Relaxed structures: Fd-3m C(111) on P-3m1 CaI2(0001)

3 cells of C(111) on 1 of CaI2(0001), with [11-2] along [11-20]; the film is strained by +2.6% and +2.6% in the plane and −0.2% along its normal. The learned potential PET-MAD placed the film on the substrate, for up to three pairs of terminations. DFT then relaxed up to 6 Å on each side of the interface, with the rest of the substrate held and the rest of the film rigid, and the same atoms of each slab alone.

The interface (C42Ca3H3I6), relaxed in r2SCAN+rVV10:
54
Lattice="4.4726 0 0 -2.2363 3.8734 0 0 0 48" pbc="T T F"
I 2.234 1.289 6.632
Ca 2.233 3.868 8.398
I -0.001 2.583 10.175
I 2.236 1.291 13.64
Ca 0 0 15.419
I 0 2.582 17.198
I 2.314 1.189 20.986
Ca -2.158 3.77 22.775
I 0.08 2.478 24.545
C -0.642 1.158 27.359
C 1.599 2.452 27.365
C -0.641 3.746 27.368
C 0.851 1.163 27.663
C -1.385 2.453 27.665
C 0.852 3.745 27.668
C 0.854 1.174 29.317
C -1.376 2.462 29.316
C 0.854 3.75 29.317
C 2.347 1.171 29.807
C 0.111 2.462 29.81
C -2.125 3.754 29.807
C 2.348 1.172 31.357
C 0.111 2.463 31.357
C -2.125 3.754 31.357
C -0.634 1.172 31.869
C 1.602 2.463 31.869
C -0.634 3.754 31.869
C -0.634 1.172 33.407
C 1.602 2.463 33.407
C -0.634 3.754 33.407
C 0.857 1.172 33.919
C -1.379 2.463 33.919
C 0.857 3.754 33.919
C 0.857 1.172 35.456
C -1.379 2.463 35.456
C 0.857 3.754 35.456
C 2.348 1.172 35.968
C 0.111 2.463 35.968
C -2.125 3.754 35.968
C 2.349 1.171 37.501
C 0.112 2.462 37.501
C -2.124 3.753 37.501
C -0.632 1.17 38.012
C 1.604 2.462 38.012
C -0.632 3.753 38.012
C -0.632 1.17 39.551
C 1.605 2.461 39.551
C -0.632 3.752 39.551
C 0.859 1.17 40.032
C -1.377 2.461 40.032
C 0.859 3.752 40.032
H 0.86 1.169 41.131
H -1.376 2.461 41.131
H 0.86 3.752 41.131
